Relaxed structures: Fd-3m C(111) on Fd-3m Ag2MoO4(110)

11 cells of C(111) on 1 of Ag2MoO4(110), with [2-31] along [1-10]; the film is strained by +3.3% and −3.1% in the plane and +0.1% along its normal. The learned potential PET-MAD placed the film on the substrate, for up to three pairs of terminations. DFT then relaxed up to 6 Å on each side of the interface, with the rest of the substrate held and the rest of the film rigid, and the same atoms of each slab alone.

The interface (Ag24C154H11Mo12O48), relaxed in r2SCAN+rVV10:
249
Lattice="6.5335 0 0 0 9.2398 0 0 0 48" pbc="T T F"
O 3.537 0.597 6.797
O 6.444 1.494 6.832
Ag 0.499 8.697 7.124
O 2.169 7.411 7.509
O 5.073 7.754 8.02
Mo 3.467 8.62 7.976
Ag 1.746 5.443 8.233
Mo 6.421 2.376 8.334
Ag 4.962 5.599 8.312
O 4.995 3.45 8.366
O 1.385 3.336 8.469
O 3.138 0.175 9.522
O 6.346 1.226 9.713
Ag 3.24 3.157 9.925
Ag 0.044 8.08 9.984
O 3.298 6.015 10.117
O 0.1 5.686 10.15
Ag 1.703 1.15 11.404
Ag 4.725 1.185 11.476
O 5.084 3.622 11.481
O 1.455 3.544 11.557
Mo 0.025 4.615 11.555
Mo 3.267 6.988 11.58
O 1.788 7.989 11.621
O 4.724 8.011 11.63
O 0 5.648 12.993
O 3.267 5.902 12.993
Ag 3.267 3.465 13.172
Ag 0 8.085 13.172
O 3.267 1.028 13.352
O 0 1.282 13.352
Mo 3.267 0 14.806
Mo 0 2.31 14.806
O 1.454 3.338 14.806
O 5.079 3.338 14.806
Ag 1.633 5.775 14.806
Ag 4.9 5.775 14.806
O 1.813 8.212 14.806
O 4.721 8.212 14.806
O 3.267 1.028 16.26
O 0 1.282 16.26
Ag 3.267 3.465 16.439
Ag 0 8.085 16.439
O 0 5.648 16.618
O 3.267 5.902 16.618
Ag 1.633 1.155 18.073
Ag 4.9 1.155 18.073
O 1.454 3.592 18.073
O 5.079 3.592 18.073
Mo 0 4.62 18.073
Mo 3.267 6.93 18.073
O 1.813 7.958 18.073
O 4.721 7.958 18.073
O 0 5.648 19.527
O 3.267 5.902 19.527
Ag 3.267 3.465 19.706
Ag 0 8.085 19.706
O 3.267 1.028 19.885
O 0 1.282 19.885
O 1.428 3.381 21.24
O 5.137 3.372 21.191
Mo 0.03 2.305 21.335
Ag 1.792 5.85 21.339
Ag 4.779 5.894 21.292
Mo 3.26 0.057 21.384
O 1.819 8.253 21.419
O 4.725 8.289 21.359
Ag 3.546 3.615 22.577
O 3.247 1.183 22.75
O 0.061 1.327 22.814
O 6.48 6.002 22.784
Ag 6.416 8.306 23.3
O 5.813 3.725 24.008
O 2.015 4.003 24.002
Mo 0.535 4.961 24.144
O 1.875 6.693 24.34
O 4.31 8.359 24.385
Ag 3.241 1.458 24.991
Ag 6.058 1.432 25.077
Mo 2.98 7.698 25.331
Ag 3.963 3.979 25.384
O 0.22 5.386 25.899
O 4.26 6.279 25.949
O 1.617 9.114 25.865
C 5.667 1.031 27.213
C 3.274 1.803 27.24
C 1.521 0.117 27.279
C 5.018 3.543 27.329
C 2.712 4.346 27.323
C 0.304 5.231 27.27
C 4.417 6.094 27.35
C 2.128 6.902 27.332
C 3.836 8.524 27.306
C 0.894 2.679 27.392
C 6.24 7.742 27.494
C 5.264 8.848 27.552
C 4.658 2.118 27.725
C 2.296 2.946 27.659
C 6.441 3.788 27.697
C 1.726 5.486 27.729
C 2.902 0.424 27.79
C 0.515 1.272 27.75
C 5.839 6.348 27.809
C 1.107 7.993 27.809
C 4.072 4.654 27.853
C 3.475 7.178 27.917
C 2.906 0.426 29.345
C 0.538 1.256 29.338
C 4.684 2.111 29.317
C 6.46 3.785 29.344
C 1.723 5.467 29.335
C 2.303 2.949 29.352
C 4.09 4.643 29.379
C 5.868 6.309 29.376
C 3.496 7.154 29.407
C 1.126 7.985 29.386
C 5.296 8.819 29.381
C 4.3 0.715 29.838
C 6.077 2.381 29.843
C 1.322 4.069 29.841
C 1.923 1.544 29.854
C 3.699 3.229 29.855
C 5.483 4.91 29.874
C 3.108 5.75 29.887
C 0.732 6.585 29.865
C 4.892 7.431 29.88
C 2.516 8.273 29.885
C 0.144 9.107 29.859
C 4.304 0.705 31.41
C 1.928 1.545 31.41
C 6.086 2.385 31.41
C 3.71 3.225 31.41
C 1.334 4.065 31.41
C 5.492 4.905 31.41
C 3.116 5.745 31.41
C 0.741 6.585 31.41
C 4.898 7.425 31.41
C 2.522 8.265 31.41
C 0.146 9.105 31.41
C 1.534 0.147 31.925
C 5.692 0.987 31.925
C 3.316 1.827 31.925
C 0.94 2.667 31.925
C 5.098 3.507 31.925
C 2.722 4.347 31.925
C 0.346 5.187 31.925
C 4.504 6.027 31.925
C 2.128 6.867 31.925
C 6.286 7.707 31.925
C 3.91 8.547 31.925
C 1.532 0.145 33.467
C 5.69 0.985 33.467
C 3.314 1.825 33.467
C 0.939 2.665 33.467
C 5.096 3.505 33.467
C 2.72 4.345 33.467
C 0.344 5.185 33.467
C 4.502 6.025 33.467
C 2.126 6.865 33.467
C 6.284 7.705 33.467
C 3.908 8.545 33.467
C 2.92 0.427 33.982
C 0.544 1.267 33.982
C 4.702 2.107 33.982
C 2.326 2.947 33.982
C 6.484 3.787 33.982
C 4.108 4.627 33.982
C 1.732 5.467 33.982
C 5.89 6.307 33.982
C 3.514 7.147 33.982
C 1.138 7.987 33.982
C 5.296 8.827 33.982
C 2.918 0.425 35.524
C 0.542 1.265 35.524
C 4.7 2.105 35.524
C 2.324 2.945 35.524
C 6.482 3.785 35.524
C 4.106 4.625 35.524
C 1.73 5.465 35.524
C 5.888 6.305 35.524
C 3.512 7.145 35.524
C 1.137 7.985 35.524
C 5.294 8.825 35.524
C 4.306 0.707 36.039
C 1.93 1.547 36.039
C 6.088 2.387 36.039
C 3.712 3.227 36.039
C 1.336 4.067 36.039
C 5.494 4.907 36.039
C 3.118 5.747 36.039
C 0.742 6.587 36.039
C 4.9 7.427 36.039
C 2.524 8.267 36.039
C 0.148 9.107 36.039
C 4.315 0.704 37.575
C 1.939 1.544 37.575
C 6.097 2.384 37.575
C 3.721 3.224 37.575
C 1.345 4.064 37.575
C 5.503 4.904 37.575
C 3.127 5.744 37.575
C 0.751 6.584 37.575
C 4.909 7.424 37.575
C 2.533 8.264 37.575
C 0.157 9.104 37.575
C 1.548 0.146 38.088
C 5.705 0.986 38.088
C 3.329 1.826 38.088
C 0.954 2.666 38.088
C 5.111 3.506 38.088
C 2.735 4.346 38.088
C 0.36 5.186 38.088
C 4.517 6.026 38.088
C 2.142 6.866 38.088
C 6.299 7.706 38.088
C 3.923 8.546 38.088
C 1.556 0.146 39.629
C 5.714 0.985 39.629
C 3.338 1.825 39.629
C 0.962 2.665 39.629
C 5.12 3.505 39.629
C 2.744 4.345 39.629
C 0.368 5.185 39.629
C 4.526 6.025 39.629
C 2.15 6.865 39.629
C 6.308 7.705 39.629
C 3.932 8.545 39.629
C 2.951 0.426 40.114
C 0.575 1.266 40.114
C 4.733 2.106 40.114
C 2.357 2.946 40.114
C 6.514 3.785 40.114
C 4.139 4.625 40.114
C 1.763 5.465 40.114
C 5.921 6.306 40.114
C 3.545 7.145 40.114
C 1.169 7.985 40.114
C 5.327 8.825 40.114
H 2.958 0.424 41.213
H 0.582 1.264 41.213
H 4.74 2.104 41.213
H 2.364 2.944 41.213
H 6.522 3.784 41.213
H 4.146 4.624 41.213
H 1.77 5.463 41.213
H 5.928 6.303 41.213
H 3.552 7.144 41.213
H 1.176 7.984 41.213
H 5.334 8.823 41.213
